Relaxed structures from a DFT study of a vacancy of Te beside a vacancy of Te across the layer in free-standing monolayer 2H-MoTe2

They can include metastable forms and reference structures, such as a clean host or a free molecule. Learned potentials proposed many of the starting structures, and made any amorphous part.

A slab (Mo36Te70, charge +2), relaxed in r2SCAN+rVV10:
106
Lattice="21.2375 0 0 -10.6187 18.3922 0 0 0 20" pbc="T T F"
Te 7.021 2.046 8.209
Te 3.35 2.065 8.227
Te 10.619 2.053 8.211
Te 14.226 2.057 8.203
Te 17.902 2.068 8.221
Te -1.689 4.925 8.223
Te 1.697 4.917 8.221
Te 5.27 5.087 8.192
Te 8.838 5.105 8.204
Te 12.403 5.099 8.205
Te 15.961 5.089 8.201
Te -3.515 8.111 8.203
Te -0.003 8.108 8.208
Te 3.522 8.114 8.207
Te 7.073 8.158 8.202
Te 10.619 8.174 8.208
Te 14.175 8.169 8.205
Te -5.317 11.235 8.21
Te -1.766 11.216 8.211
Te 1.777 11.211 8.206
Te 5.318 11.235 8.22
Te 8.859 11.254 8.202
Te 12.39 11.253 8.205
Te -3.556 14.309 8.211
Te 0.002 14.304 8.21
Te 3.569 14.316 8.206
Te 10.618 14.349 8.194
Te -7.11 14.355 8.207
Te 7.125 14.351 8.206
Te -5.356 17.397 8.194
Te -1.781 17.385 8.209
Te 1.794 17.381 8.21
Te 5.369 17.408 8.211
Te -8.96 17.524 8.228
Te 8.98 17.532 8.219
Mo 3.489 0.032 10
Mo 10.627 0.007 10
Mo 14.197 0.023 10
Mo 17.787 0.041 10
Mo 0.006 0.453 10
Mo -1.383 2.843 10
Mo 1.378 2.833 10
Mo 5.234 3.074 10
Mo 8.818 3.067 10
Mo 12.422 3.053 10
Mo 16.021 3.065 10
Mo 0.011 6.04 10
Mo -3.496 6.053 10
Mo 3.498 6.053 10
Mo 7.048 6.108 10
Mo 10.622 6.122 10
Mo 14.177 6.122 10
Mo 1.762 9.149 10
Mo -5.28 9.175 10
Mo -1.767 9.155 10
Mo 5.304 9.16 10
Mo 8.838 9.203 10
Mo 12.397 9.197 10
Mo 0.013 12.246 10
Mo -7.091 12.291 10
Mo -3.544 12.25 10
Mo 3.535 12.265 10
Mo 7.106 12.286 10
Mo 10.624 12.296 10
Mo -1.781 15.337 10
Mo 1.787 15.326 10
Mo -5.331 15.364 10
Mo 5.351 15.355 10
Mo 8.896 15.406 10
Mo 12.345 15.386 10
Mo -3.582 18.39 10
Te 7.021 2.046 11.791
Te 3.35 2.065 11.773
Te 10.619 2.053 11.789
Te 14.226 2.057 11.797
Te 17.902 2.068 11.779
Te -1.689 4.925 11.777
Te 1.697 4.917 11.779
Te 5.27 5.087 11.808
Te 8.838 5.105 11.796
Te 12.403 5.099 11.795
Te 15.961 5.089 11.799
Te -3.515 8.111 11.797
Te -0.002 8.108 11.792
Te 3.522 8.114 11.793
Te 7.073 8.158 11.798
Te 10.619 8.174 11.792
Te 14.175 8.169 11.795
Te -5.317 11.235 11.79
Te -1.766 11.216 11.789
Te 1.777 11.211 11.794
Te 5.318 11.235 11.78
Te 8.859 11.254 11.798
Te 12.389 11.253 11.795
Te -3.556 14.309 11.789
Te 0.002 14.304 11.79
Te 3.569 14.316 11.794
Te 10.618 14.349 11.806
Te -7.11 14.355 11.794
Te 7.125 14.351 11.794
Te -5.356 17.397 11.806
Te -1.781 17.385 11.791
Te 1.794 17.381 11.789
Te 5.369 17.407 11.789
Te -8.959 17.524 11.772
Te 8.98 17.532 11.781

A slab (Mo36Te70, charge +1, net moment 1 μB), relaxed in r2SCAN+rVV10:
106
Lattice="21.2375 0 0 -10.6187 18.3922 0 0 0 20" pbc="T T F"
Te 3.344 2.068 8.227
Te 7.015 2.053 8.212
Te 10.617 2.054 8.211
Te 14.22 2.055 8.209
Te 17.892 2.069 8.226
Te -1.694 4.922 8.223
Te 1.693 4.922 8.223
Te 5.274 5.092 8.199
Te 8.837 5.104 8.207
Te 12.398 5.103 8.208
Te 15.959 5.093 8.201
Te -3.521 8.113 8.209
Te -0.002 8.109 8.211
Te 3.518 8.114 8.21
Te 7.068 8.166 8.206
Te 10.617 8.177 8.207
Te 14.168 8.167 8.206
Te -5.318 11.238 8.215
Te -1.771 11.216 8.211
Te 1.77 11.215 8.211
Te 5.315 11.238 8.216
Te 8.853 11.254 8.206
Te 12.383 11.254 8.206
Te -3.562 14.314 8.212
Te -0.001 14.307 8.211
Te 3.561 14.315 8.211
Te 10.617 14.349 8.196
Te -7.117 14.355 8.21
Te 7.117 14.355 8.211
Te -5.362 17.404 8.201
Te -1.787 17.385 8.212
Te 1.786 17.384 8.214
Te 5.361 17.406 8.205
Te -8.968 17.528 8.227
Te 8.971 17.531 8.224
Mo 3.473 0.037 10
Mo 7.037 0.007 10
Mo 10.618 0.013 10
Mo 14.197 0.014 10
Mo 17.77 0.038 10
Mo 0 0.456 10
Mo -1.384 2.841 10
Mo 1.379 2.84 10.001
Mo 5.221 3.075 10.001
Mo 8.819 3.063 10
Mo 12.416 3.059 10
Mo 16.013 3.073 10
Mo 0 6.038 10
Mo 17.741 6.049 10
Mo 3.494 6.05 10
Mo 7.055 6.117 10
Mo 10.617 6.13 10
Mo 14.176 6.12 10
Mo -5.293 9.173 10
Mo -1.768 9.154 10
Mo 1.763 9.153 10
Mo 5.294 9.172 10
Mo 8.841 9.201 10
Mo 12.394 9.2 10
Mo -3.542 12.258 10
Mo 0.001 12.252 10
Mo 3.538 12.261 10
Mo 7.097 12.288 10
Mo 10.618 12.297 10
Mo 14.139 12.289 10
Mo -1.784 15.334 10
Mo 1.782 15.33 10
Mo -5.34 15.364 10
Mo 5.34 15.363 10
Mo 8.896 15.403 10
Mo 12.34 15.397 10
Te 3.344 2.068 11.774
Te 7.016 2.053 11.789
Te 10.617 2.054 11.79
Te 14.22 2.055 11.791
Te 17.891 2.069 11.774
Te -1.694 4.922 11.777
Te 1.692 4.922 11.778
Te 5.274 5.093 11.802
Te 8.837 5.104 11.793
Te 12.398 5.103 11.793
Te 15.959 5.093 11.799
Te -3.521 8.113 11.791
Te -0.002 8.109 11.789
Te 3.518 8.114 11.79
Te 7.068 8.166 11.795
Te 10.617 8.177 11.793
Te 14.168 8.167 11.794
Te -5.318 11.238 11.785
Te -1.771 11.216 11.789
Te 1.77 11.215 11.79
Te 5.315 11.238 11.784
Te 8.853 11.254 11.794
Te 12.384 11.254 11.794
Te -3.562 14.314 11.788
Te -0.001 14.306 11.789
Te 3.561 14.315 11.79
Te 10.617 14.349 11.804
Te -7.118 14.355 11.79
Te 7.118 14.355 11.789
Te -5.362 17.403 11.799
Te -1.787 17.385 11.788
Te 1.787 17.384 11.787
Te 5.361 17.406 11.795
Te -8.969 17.528 11.773
Te 8.971 17.531 11.776

A slab (Mo36Te70), relaxed in r2SCAN+rVV10:
106
Lattice="21.2375 0 0 -10.6187 18.3922 0 0 0 20" pbc="T T F"
Te 3.344 2.07 8.227
Te 7.018 2.055 8.216
Te 10.619 2.051 8.214
Te 14.221 2.056 8.214
Te 17.895 2.071 8.226
Te -1.692 4.926 8.226
Te 1.695 4.926 8.226
Te 5.279 5.092 8.201
Te 8.839 5.105 8.21
Te 12.4 5.106 8.209
Te 15.961 5.092 8.2
Te -3.517 8.116 8.214
Te 0.001 8.112 8.207
Te 3.519 8.116 8.214
Te 7.071 8.168 8.209
Te 10.62 8.175 8.205
Te 14.169 8.168 8.209
Te -5.314 11.237 8.214
Te -1.771 11.219 8.215
Te 1.773 11.219 8.214
Te 5.316 11.237 8.212
Te 8.852 11.252 8.208
Te 12.389 11.253 8.209
Te -3.559 14.315 8.216
Te 0.001 14.306 8.211
Te 3.56 14.315 8.214
Te 10.62 14.342 8.2
Te -7.118 14.355 8.215
Te 7.121 14.355 8.213
Te -5.362 17.403 8.209
Te -1.787 17.384 8.216
Te 1.789 17.384 8.215
Te 5.365 17.403 8.207
Te -8.967 17.528 8.226
Te 8.972 17.53 8.225
Mo 3.469 0.043 10.001
Mo 7.038 0.012 10.002
Mo 10.62 0.008 10.001
Mo 14.201 0.012 10
Mo 17.772 0.043 9.999
Mo 0.002 0.451 10
Mo -1.38 2.841 10
Mo 1.381 2.842 10
Mo 5.218 3.074 10.001
Mo 8.824 3.064 10.001
Mo 12.415 3.064 10
Mo 16.021 3.073 9.999
Mo 0.002 6.047 10
Mo 3.501 6.048 10
Mo 17.74 6.048 9.999
Mo 7.057 6.119 10
Mo 10.62 6.131 10
Mo 14.182 6.119 9.999
Mo -5.293 9.176 10
Mo -1.757 9.155 10
Mo 1.759 9.155 10
Mo 5.296 9.176 9.999
Mo 8.849 9.198 9.999
Mo 12.391 9.198 10
Mo -7.088 12.286 10
Mo -3.545 12.259 10.001
Mo 0.001 12.253 10
Mo 3.547 12.259 9.999
Mo 7.091 12.286 9.999
Mo 10.62 12.289 9.999
Mo -1.777 15.333 10.001
Mo 1.779 15.333 10
Mo -5.339 15.359 10.001
Mo 5.341 15.358 9.999
Mo 8.902 15.405 9.999
Mo 12.337 15.403 10
Te 3.343 2.07 11.775
Te 7.018 2.056 11.787
Te 10.62 2.052 11.787
Te 14.222 2.056 11.785
Te 17.895 2.07 11.773
Te -1.692 4.926 11.774
Te 1.695 4.927 11.775
Te 5.279 5.092 11.8
Te 8.839 5.106 11.791
Te 12.401 5.106 11.79
Te 15.961 5.092 11.798
Te -3.517 8.115 11.785
Te 0.001 8.112 11.792
Te 3.519 8.116 11.785
Te 7.071 8.169 11.791
Te 10.62 8.176 11.794
Te 14.169 8.168 11.79
Te -5.314 11.237 11.787
Te -1.77 11.218 11.786
Te 1.773 11.218 11.786
Te 5.317 11.238 11.786
Te 8.851 11.252 11.79
Te 12.388 11.252 11.79
Te -3.559 14.315 11.787
Te 0.002 14.306 11.79
Te 3.561 14.315 11.785
Te 10.619 14.342 11.799
Te -7.119 14.354 11.786
Te 7.121 14.355 11.784
Te -5.363 17.403 11.794
Te -1.786 17.384 11.787
Te 1.79 17.384 11.786
Te 5.365 17.403 11.792
Te -8.968 17.528 11.774
Te 8.972 17.53 11.773

A slab (Mo36Te70, charge -1, net moment 1 μB), relaxed in r2SCAN+rVV10:
106
Lattice="21.2375 0 0 -10.6187 18.3922 0 0 0 20" pbc="T T F"
Te 7.039 2.049 8.214
Te 10.618 2.046 8.211
Te 14.197 2.048 8.214
Te 17.82 2.049 8.208
Te 3.415 2.052 8.21
Te 1.704 4.904 8.25
Te 5.289 5.092 8.199
Te 8.842 5.108 8.211
Te 12.396 5.108 8.211
Te 15.95 5.091 8.199
Te -3.516 8.11 8.219
Te 0 8.104 8.202
Te 3.517 8.112 8.218
Te 7.071 8.175 8.212
Te 10.619 8.185 8.208
Te 14.167 8.174 8.212
Te -5.314 11.239 8.213
Te -1.771 11.21 8.214
Te 1.769 11.21 8.214
Te 5.314 11.24 8.213
Te 8.851 11.268 8.212
Te 12.386 11.268 8.212
Te -3.552 14.306 8.213
Te -0.001 14.295 8.208
Te 3.55 14.306 8.213
Te -7.118 14.368 8.219
Te 7.117 14.367 8.219
Te 10.618 14.371 8.202
Te -5.339 17.389 8.2
Te -1.781 17.374 8.213
Te 1.778 17.374 8.213
Te 5.336 17.388 8.2
Te -8.961 17.56 8.234
Te 8.956 17.558 8.231
Te -1.701 4.898 8.251
Mo 3.52 0.034 10
Mo 7.052 0.001 10
Mo 10.618 0.003 10
Mo 14.183 0 10
Mo 17.715 0.032 10
Mo -0.01 0.519 10
Mo -1.501 2.75 10
Mo 1.498 2.763 10
Mo 5.253 3.073 10
Mo 8.835 3.062 10
Mo 12.402 3.062 10
Mo 15.983 3.07 10
Mo 3.518 6.044 10
Mo 17.722 6.042 10
Mo 0.001 6.059 10
Mo 7.062 6.122 10
Mo 10.619 6.137 10
Mo 14.176 6.121 10
Mo -5.293 9.181 10
Mo -1.751 9.151 10
Mo 1.751 9.151 10
Mo 5.293 9.182 10
Mo 8.849 9.209 10
Mo 12.389 9.209 10
Mo -0.001 12.247 10
Mo -7.085 12.294 10
Mo -3.542 12.254 10
Mo 3.541 12.254 10
Mo 7.084 12.294 10
Mo 10.619 12.31 10
Mo -1.772 15.323 10
Mo 1.77 15.322 10
Mo -8.9 15.424 10
Mo -5.321 15.356 10
Mo 5.319 15.355 10
Mo 8.898 15.424 10
Te -1.701 4.898 11.749
Te 7.039 2.049 11.786
Te 10.618 2.046 11.789
Te 14.197 2.048 11.786
Te 17.82 2.049 11.792
Te 3.415 2.052 11.79
Te 1.704 4.904 11.75
Te 5.289 5.092 11.801
Te 8.842 5.108 11.789
Te 12.396 5.108 11.789
Te 15.95 5.091 11.8
Te -3.516 8.11 11.781
Te 0 8.104 11.798
Te 3.517 8.112 11.781
Te 7.071 8.175 11.787
Te 10.619 8.185 11.792
Te 14.167 8.174 11.787
Te -5.314 11.239 11.787
Te -1.771 11.21 11.785
Te 1.769 11.21 11.785
Te 5.314 11.24 11.787
Te 8.851 11.268 11.787
Te 12.386 11.268 11.787
Te -3.552 14.306 11.787
Te -0.001 14.295 11.791
Te 3.55 14.306 11.787
Te -7.118 14.367 11.78
Te 7.117 14.367 11.78
Te 10.618 14.37 11.798
Te -5.339 17.389 11.8
Te -1.781 17.374 11.787
Te 1.779 17.373 11.787
Te 5.336 17.388 11.8
Te -8.961 17.56 11.766
Te 8.956 17.558 11.769

A slab (Mo36Te70, charge -2), relaxed in r2SCAN+rVV10:
106
Lattice="21.2375 0 0 -10.6187 18.3922 0 0 0 20" pbc="T T F"
Te 3.552 2.032 8.168
Te 7.086 2.033 8.22
Te 10.631 2.04 8.209
Te 14.184 2.044 8.211
Te 17.778 2.042 8.206
Te -1.745 4.898 8.235
Te 5.296 5.093 8.197
Te 8.844 5.114 8.211
Te 12.388 5.116 8.215
Te 15.928 5.098 8.199
Te -3.529 8.118 8.223
Te -0.006 8.065 8.204
Te 3.506 8.076 8.218
Te 7.07 8.183 8.217
Te 10.615 8.203 8.21
Te 14.157 8.192 8.213
Te -1.771 11.194 8.212
Te 1.765 11.181 8.221
Te 5.305 11.226 8.213
Te -5.323 11.257 8.214
Te 8.851 11.292 8.214
Te 12.381 11.302 8.22
Te -3.541 14.297 8.218
Te 0.004 14.273 8.207
Te 3.541 14.286 8.21
Te -7.129 14.415 8.227
Te 7.1 14.364 8.222
Te 10.618 14.426 8.208
Te -5.278 17.369 8.172
Te -1.753 17.355 8.207
Te 1.776 17.356 8.212
Te 5.304 17.377 8.195
Te 8.886 17.545 8.198
Te 1.677 4.766 8.328
Te -8.974 17.701 8.307
Mo 17.664 0.021 10
Mo 3.681 0.069 10
Mo -0.232 0.571 10
Mo 1.645 2.521 10
Mo -1.565 2.745 9.999
Mo 5.31 3.079 10
Mo 8.864 3.065 10
Mo 12.402 3.062 10
Mo 15.951 3.077 10
Mo -0.063 6.022 10
Mo 3.515 6.013 10
Mo 17.698 6.045 10
Mo 7.066 6.128 10
Mo 14.163 6.137 10
Mo 10.613 6.151 10
Mo -1.749 9.141 10
Mo 1.747 9.116 10
Mo -5.305 9.197 10
Mo 5.278 9.17 10
Mo 8.847 9.23 10
Mo 12.383 9.231 10
Mo -3.536 12.243 10
Mo -0.005 12.229 10
Mo 3.535 12.237 10
Mo -7.084 12.327 10
Mo 7.07 12.29 10
Mo 10.611 12.35 10
Mo -1.752 15.311 10
Mo 1.767 15.303 10
Mo 5.296 15.347 10
Mo -5.301 15.366 10
Mo 8.866 15.44 10
Mo -8.905 15.49 10
Mo -3.526 18.358 10
Mo 0.01 18.386 10
Mo 3.546 18.385 10
Te 1.677 4.766 11.672
Te -8.975 17.701 11.693
Te 3.552 2.032 11.832
Te 7.086 2.033 11.78
Te 10.632 2.041 11.792
Te 14.184 2.044 11.79
Te 17.779 2.042 11.793
Te -1.745 4.897 11.765
Te 5.296 5.093 11.803
Te 8.844 5.114 11.789
Te 12.388 5.116 11.785
Te 15.929 5.098 11.801
Te -3.528 8.118 11.777
Te -0.006 8.065 11.796
Te 3.506 8.076 11.782
Te 7.07 8.183 11.783
Te 10.615 8.203 11.79
Te 14.157 8.192 11.788
Te -1.771 11.194 11.788
Te 1.765 11.181 11.78
Te 5.305 11.226 11.788
Te -5.323 11.256 11.787
Te 8.851 11.292 11.786
Te 12.381 11.302 11.78
Te -3.541 14.297 11.783
Te 0.004 14.273 11.794
Te 3.541 14.287 11.79
Te -7.129 14.415 11.774
Te 7.1 14.364 11.778
Te 10.618 14.427 11.792
Te -5.279 17.369 11.829
Te -1.753 17.355 11.794
Te 1.776 17.356 11.788
Te 5.305 17.377 11.804
Te 8.886 17.545 11.802

A slab (Mo36Te70, charge -2, net moment 2 μB), relaxed in r2SCAN+rVV10:
106
Lattice="21.2375 0 0 -10.6187 18.3922 0 0 0 20" pbc="T T F"
Te 10.622 2.042 8.211
Te 14.199 2.036 8.21
Te 17.819 2.016 8.208
Te 3.449 2.074 8.185
Te 7.049 2.051 8.213
Te -1.658 4.852 8.245
Te 1.752 5.009 8.189
Te 5.301 5.104 8.207
Te 8.855 5.109 8.211
Te 12.415 5.101 8.213
Te 15.982 5.076 8.205
Te -3.504 8.095 8.22
Te 0.002 8.099 8.212
Te 3.532 8.144 8.213
Te 7.082 8.18 8.212
Te 10.632 8.183 8.21
Te 14.182 8.166 8.211
Te -5.312 11.238 8.215
Te -1.775 11.212 8.212
Te 1.761 11.215 8.21
Te 5.311 11.245 8.211
Te 8.856 11.269 8.214
Te 12.393 11.266 8.212
Te -3.565 14.313 8.212
Te -0.015 14.296 8.209
Te 3.533 14.3 8.211
Te 7.096 14.349 8.211
Te -7.129 14.376 8.22
Te 10.618 14.371 8.206
Te -5.371 17.408 8.213
Te -1.795 17.374 8.21
Te 1.761 17.367 8.211
Te 5.305 17.368 8.192
Te 8.892 17.501 8.213
Te -9.012 17.596 8.245
Mo 7.05 0.007 10
Mo 3.485 0.073 10
Mo -0.215 0.488 9.999
Mo -1.479 2.635 9.999
Mo 1.645 2.983 10
Mo 5.274 3.075 10
Mo 8.845 3.063 9.999
Mo 12.41 3.05 9.999
Mo 15.98 3.052 9.998
Mo -3.473 6.023 9.998
Mo 0.035 6.044 9.999
Mo 3.531 6.094 10
Mo 7.081 6.131 10
Mo 10.635 6.132 9.999
Mo 14.198 6.115 9.998
Mo -5.282 9.175 9.998
Mo -1.754 9.157 9.999
Mo 1.761 9.166 9.999
Mo 5.305 9.195 10
Mo 8.858 9.211 9.999
Mo 12.403 9.206 9.999
Mo -0.007 12.248 9.999
Mo -7.084 12.296 9.999
Mo -3.542 12.26 9.999
Mo 3.531 12.252 9.999
Mo 7.078 12.291 9.999
Mo 10.625 12.306 9.999
Mo -1.785 15.326 9.999
Mo 1.757 15.319 9.999
Mo 5.302 15.34 9.999
Mo -8.907 15.439 9.999
Mo -5.334 15.358 9.999
Mo 8.866 15.385 9.999
Mo -0.013 18.389 9.999
Mo 3.546 18.379 9.999
Mo 7.053 18.381 9.999
Te 10.623 2.042 11.787
Te 14.2 2.036 11.787
Te 17.818 2.016 11.789
Te 3.448 2.074 11.815
Te 7.05 2.051 11.786
Te -1.659 4.852 11.753
Te 1.751 5.009 11.811
Te 5.301 5.104 11.793
Te 8.856 5.109 11.788
Te 12.416 5.101 11.784
Te 15.982 5.076 11.792
Te -3.504 8.095 11.777
Te 0.002 8.1 11.786
Te 3.531 8.144 11.786
Te 7.082 8.18 11.788
Te 10.632 8.183 11.788
Te 14.182 8.166 11.786
Te -5.312 11.238 11.782
Te -1.775 11.212 11.786
Te 1.761 11.215 11.788
Te 5.311 11.245 11.788
Te 8.856 11.269 11.785
Te 12.393 11.265 11.786
Te -3.565 14.313 11.786
Te -0.015 14.296 11.789
Te 3.533 14.3 11.787
Te 7.096 14.349 11.787
Te -7.129 14.376 11.778
Te 10.618 14.371 11.792
Te -5.371 17.408 11.786
Te -1.795 17.374 11.788
Te 1.762 17.367 11.787
Te 5.304 17.368 11.805
Te 8.892 17.501 11.785
Te -9.012 17.596 11.754

A slab (Mo36Te70, charge -2, net moment 2 μB), relaxed in HSE06:
106
Lattice="21.0747 0 0 -10.5374 18.2512 0 0 0 20" pbc="T T F"
Te 3.446 2.049 8.183
Te 7.001 2.033 8.22
Te 10.538 2.025 8.218
Te 14.077 2.016 8.218
Te 17.641 1.99 8.207
Te 1.751 4.99 8.192
Te 15.855 5.037 8.214
Te 5.265 5.065 8.218
Te 8.79 5.07 8.217
Te 12.318 5.062 8.221
Te -3.477 8.03 8.23
Te 0.003 8.046 8.215
Te 3.507 8.09 8.221
Te 7.03 8.118 8.219
Te 10.55 8.12 8.218
Te 14.071 8.103 8.22
Te -5.272 11.149 8.224
Te -1.763 11.125 8.221
Te 1.747 11.132 8.218
Te 5.273 11.162 8.219
Te 8.789 11.183 8.222
Te 12.297 11.177 8.219
Te -3.538 14.2 8.219
Te -0.017 14.184 8.216
Te 3.503 14.188 8.219
Te 7.043 14.243 8.222
Te -7.075 14.262 8.229
Te 10.536 14.26 8.211
Te -1.781 17.237 8.217
Te 1.742 17.231 8.218
Te 5.251 17.227 8.198
Te -5.324 17.268 8.221
Te 8.82 17.378 8.229
Te -1.645 4.806 8.263
Te -8.941 17.46 8.255
Mo 7 0.005 10
Mo 3.462 0.064 10
Mo -0.206 0.504 10
Mo 19.541 2.607 10
Mo 1.683 2.966 10
Mo 5.24 3.043 10
Mo 8.779 3.041 10
Mo 12.307 3.028 10
Mo 15.839 3.027 10
Mo 0.045 6.018 10
Mo 17.62 5.974 10
Mo 3.512 6.058 10
Mo 7.033 6.085 10
Mo 10.553 6.086 10
Mo 14.085 6.068 10
Mo -5.244 9.101 10
Mo -1.741 9.087 10
Mo 1.747 9.102 10
Mo 5.269 9.129 10
Mo 8.792 9.141 10
Mo 12.306 9.134 10
Mo -7.033 12.197 10
Mo -3.517 12.164 10
Mo -0.008 12.155 10
Mo 3.504 12.159 10
Mo 7.027 12.198 10
Mo 10.544 12.212 10
Mo -5.292 15.236 10
Mo -1.772 15.206 10
Mo 1.739 15.199 10
Mo 5.255 15.221 10
Mo -8.843 15.316 10
Mo 8.806 15.268 10
Mo -0.016 18.247 10
Mo 3.51 18.233 10
Mo 6.976 18.235 10
Te -1.645 4.806 11.737
Te -8.941 17.46 11.745
Te 3.446 2.049 11.817
Te 7.001 2.033 11.78
Te 10.538 2.025 11.782
Te 14.077 2.016 11.782
Te 17.641 1.989 11.793
Te 1.751 4.99 11.808
Te 15.855 5.037 11.787
Te 5.265 5.065 11.782
Te 8.79 5.07 11.783
Te 12.318 5.062 11.779
Te -3.477 8.03 11.77
Te 0.003 8.046 11.785
Te 3.507 8.089 11.779
Te 7.03 8.118 11.781
Te 10.55 8.12 11.782
Te 14.071 8.103 11.78
Te -5.272 11.149 11.776
Te -1.763 11.125 11.779
Te 1.747 11.132 11.782
Te 5.273 11.162 11.781
Te 8.789 11.183 11.778
Te 12.297 11.177 11.781
Te -3.538 14.2 11.781
Te -0.017 14.184 11.784
Te 3.503 14.188 11.781
Te 7.043 14.243 11.778
Te -7.075 14.262 11.771
Te 10.536 14.26 11.789
Te -1.781 17.237 11.783
Te 1.742 17.231 11.782
Te 5.251 17.227 11.802
Te -5.324 17.268 11.779
Te 8.82 17.378 11.771

A slab (Mo36Te70), relaxed in HSE06:
106
Lattice="21.0747 0 0 -10.5374 18.2512 0 0 0 20" pbc="T T F"
Te 3.321 2.05 8.241
Te 6.962 2.037 8.229
Te 10.535 2.033 8.221
Te 14.11 2.037 8.221
Te 17.756 2.05 8.234
Te -1.681 4.889 8.234
Te 1.683 4.889 8.237
Te 5.239 5.05 8.209
Te 8.77 5.063 8.219
Te 12.302 5.064 8.216
Te 15.835 5.052 8.201
Te -3.492 8.054 8.22
Te 0 8.052 8.211
Te 3.492 8.052 8.224
Te 7.016 8.102 8.219
Te 10.536 8.11 8.213
Te 14.057 8.104 8.216
Te -1.759 11.133 8.222
Te 1.758 11.132 8.222
Te 5.275 11.148 8.221
Te -5.275 11.15 8.221
Te 8.783 11.162 8.218
Te 12.292 11.163 8.219
Te -7.064 14.242 8.229
Te -3.532 14.204 8.226
Te -0.002 14.195 8.217
Te 3.53 14.202 8.221
Te 7.065 14.241 8.224
Te 10.538 14.226 8.209
Te -1.776 17.248 8.227
Te 1.772 17.248 8.223
Te -5.32 17.265 8.218
Te 5.32 17.264 8.21
Te -8.897 17.388 8.24
Te 8.901 17.388 8.236
Mo 3.445 0.035 10.006
Mo 6.981 0.007 10.006
Mo 10.537 0.008 10.002
Mo 14.093 0.008 9.998
Mo 17.629 0.035 9.999
Mo 0 0.446 10.002
Mo -1.37 2.817 9.999
Mo 1.369 2.817 10.002
Mo 8.758 3.038 10.004
Mo 12.317 3.038 9.999
Mo 5.178 3.054 10.006
Mo 15.896 3.054 9.996
Mo 0 6.005 9.999
Mo 3.478 5.999 10.002
Mo 17.596 5.999 9.996
Mo 7.001 6.068 10.003
Mo 10.537 6.082 10.001
Mo 14.073 6.068 9.997
Mo -5.256 9.104 9.999
Mo -1.743 9.084 9.998
Mo 1.742 9.084 10
Mo 5.255 9.104 10.002
Mo 8.781 9.123 10.002
Mo 12.293 9.123 10.001
Mo -7.036 12.187 10.003
Mo -3.52 12.162 10.002
Mo 0 12.16 10.001
Mo 3.52 12.162 10
Mo 7.036 12.187 10.002
Mo 10.537 12.191 10.003
Mo -5.297 15.24 10.006
Mo -1.762 15.211 10.004
Mo 1.762 15.211 10.001
Mo 5.296 15.24 10
Mo 8.838 15.279 10.002
Mo 12.237 15.278 10.005
Te 6.964 2.038 11.782
Te 10.539 2.034 11.783
Te 14.112 2.038 11.774
Te 3.318 2.052 11.769
Te 17.754 2.052 11.761
Te -1.684 4.89 11.762
Te 1.68 4.891 11.765
Te 5.238 5.053 11.799
Te 8.772 5.065 11.786
Te 12.305 5.064 11.782
Te 15.836 5.051 11.791
Te -3.491 8.051 11.775
Te -0.001 8.052 11.787
Te 3.49 8.053 11.778
Te 7.016 8.103 11.786
Te 10.538 8.109 11.79
Te 14.059 8.101 11.782
Te -5.274 11.146 11.782
Te -1.758 11.13 11.778
Te 1.758 11.131 11.778
Te 5.274 11.149 11.782
Te 8.782 11.162 11.786
Te 12.292 11.161 11.786
Te -7.065 14.24 11.782
Te -3.53 14.201 11.783
Te 0.001 14.194 11.786
Te 3.531 14.203 11.778
Te 7.063 14.242 11.777
Te 10.536 14.226 11.798
Te -1.772 17.248 11.782
Te 1.775 17.248 11.778
Te -5.32 17.264 11.795
Te 5.319 17.265 11.787
Te -8.901 17.389 11.769
Te 8.898 17.39 11.765
